Relaxed point defects in Ba2CuSi (Amm2)

Each is one defect in a periodic cell, named by the atoms that it adds and removes. Nearby atoms may have rearranged, and its site needn't be the most stable one. Unless it was free, the lattice is the bulk crystal's, which may come from another functional.

One interstitial H atom (Ba16Cu8HSi8, net moment 3.2 μB), relaxed in r2SCAN with the lattice free:
33
Lattice="8.95 5.3076 -0.0105 17.9 0 0 0 0.021 -10.5621" pbc="T T T"
Si 15.675 2.634 -10.255
Si 20.13 2.634 -10.255
Si 6.715 2.653 -10.259
Si 11.189 2.653 -10.259
Ba 4.485 0.029 -8.967
Ba 13.42 0.029 -8.967
Ba 17.902 0.051 -8.891
Ba 17.902 5.286 -8.921
Ba 6.736 2.727 -6.929
Ba 11.168 2.727 -6.929
Ba 15.581 2.718 -6.908
Ba 20.223 2.718 -6.908
H 17.902 3.722 -6.587
Cu 17.902 5.167 -5.699
Cu 13.424 5.272 -5.591
Cu 22.381 5.272 -5.591
Cu 8.952 5.265 -5.548
Si 2.24 0.067 -4.968
Si 6.702 0.118 -4.966
Si 11.203 0.118 -4.966
Si 15.665 0.067 -4.968
Ba 8.952 2.507 -3.721
Ba 17.902 2.682 -3.735
Ba 4.49 2.643 -3.612
Ba 13.415 2.643 -3.612
Ba 11.158 5.278 -1.658
Ba 24.647 5.278 -1.658
Ba 15.655 5.277 -1.647
Ba 20.15 5.277 -1.647
Cu 17.902 2.643 -0.343
Cu 4.474 2.653 -0.289
Cu 8.952 2.657 -0.29
Cu 13.431 2.653 -0.289
